Relaxed structures: Fm-3m CoSi2(110) on Fm-3m ScS(100)

2 cells of CoSi2(110) on 3 of ScS(100), with [1-10] along [011]; the film is strained by +4.0% and −1.9% in the plane and −1.2% along its normal. The learned potential PET-MAD placed the film on the substrate, for up to three pairs of terminations. DFT then relaxed up to 6 Å on each side of the interface, with the rest of the substrate held and the rest of the film rigid, and the same atoms of each slab alone.

The interface (14 Co, 15 S, 15 Sc and 28 Si atoms), relaxed in r2SCAN+rVV10:
72
Lattice="3.6805 0 0 0 11.0414 0 0 0 38.4" pbc="T T F"
S 1.84 1.835 6.983
S 1.84 5.516 6.983
S 1.84 9.196 6.983
Sc 0 3.675 7.288
Sc 0 7.355 7.288
Sc 0 11.036 7.288
Sc 1.841 1.836 9.668
S 3.679 3.676 9.75
Sc 1.841 5.517 9.668
S 3.679 7.356 9.75
Sc 1.841 9.197 9.668
S 3.679 11.037 9.75
Sc 0 0 12.294
S 1.84 1.84 12.294
Sc 0 3.68 12.294
S 1.84 5.521 12.294
Sc 0 7.361 12.294
S 1.84 9.201 12.294
Sc 1.839 5.52 14.878
S 3.679 7.363 14.861
Sc 1.839 9.206 14.879
S 3.679 0.004 14.979
Sc 1.839 1.842 14.956
S 3.679 3.68 14.979
S 1.837 5.637 17.381
S 1.838 9.093 17.382
S 1.838 1.844 17.579
Sc 3.678 3.853 17.898
Sc 3.678 10.878 17.898
Sc 3.677 7.366 18.502
Co 3.676 4.774 20.346
Co 3.676 9.963 20.345
Si 1.836 0.221 20.409
Si 1.836 3.475 20.409
Si 1.836 6.112 20.502
Si 1.836 8.625 20.502
Co 1.836 1.848 22.014
Si 3.676 0.426 22.157
Si 3.676 3.27 22.156
Si 3.676 5.997 22.323
Si 3.676 8.741 22.323
Co 1.836 7.369 22.442
Si 1.836 0.536 24.013
Si 1.836 3.16 24.013
Co 3.676 4.527 24.077
Si 1.836 5.858 24.142
Si 1.835 8.879 24.142
Co 3.676 10.21 24.078
Si 3.676 0.462 25.923
Co 1.836 1.847 25.922
Si 3.676 3.233 25.922
Si 3.676 5.983 25.923
Co 1.836 7.368 25.922
Si 3.676 8.754 25.922
Si 1.833 0.484 27.759
Si 1.833 3.217 27.758
Co 3.672 4.608 27.775
Si 1.833 6.005 27.759
Si 1.833 8.738 27.758
Co 3.672 10.129 27.775
Si 3.675 0.455 29.619
Co 1.833 1.85 29.641
Si 3.674 3.247 29.619
Si 3.675 5.976 29.619
Co 1.833 7.371 29.641
Si 3.674 8.768 29.619
Si 1.835 0.383 31.373
Si 1.835 3.317 31.378
Co 3.673 4.611 31.437
Si 1.835 5.903 31.373
Si 1.835 8.838 31.378
Co 3.673 10.132 31.437

The strained slab of Fm-3m CoSi2(110) alone (14 Co and 28 Si atoms), relaxed in r2SCAN+rVV10:
42
Lattice="3.6805 0 0 0 11.0414 0 0 0 25.6" pbc="T T F"
Co 3.671 4.61 7.217
Co 3.671 10.131 7.217
Si 1.83 0.439 7.345
Si 1.83 3.26 7.345
Si 1.83 5.96 7.345
Si 1.83 8.781 7.345
Si 3.671 0.454 9.104
Co 1.83 1.85 9.087
Si 3.671 3.246 9.104
Si 3.671 5.974 9.104
Co 1.83 7.371 9.087
Si 3.671 8.767 9.104
Co 3.671 4.61 10.949
Co 3.671 10.131 10.949
Si 1.831 0.464 10.965
Si 1.831 3.236 10.965
Si 1.831 5.985 10.965
Si 1.831 8.756 10.965
Si 3.672 0.464 12.806
Co 1.831 1.849 12.806
Si 3.671 3.235 12.806
Si 3.672 5.985 12.806
Co 1.831 7.37 12.806
Si 3.671 8.756 12.806
Si 1.829 0.486 14.643
Si 1.829 3.219 14.641
Si 1.829 6.007 14.643
Si 1.829 8.739 14.641
Co 3.668 4.61 14.659
Co 3.668 10.13 14.659
Si 3.67 0.457 16.502
Co 1.829 1.852 16.524
Si 3.67 3.249 16.503
Si 3.67 5.978 16.502
Co 1.829 7.373 16.524
Si 3.67 8.77 16.503
Si 1.83 0.384 18.256
Si 1.83 3.319 18.262
Co 3.668 4.613 18.321
Si 1.83 5.905 18.256
Si 1.83 8.84 18.262
Co 3.668 10.134 18.321
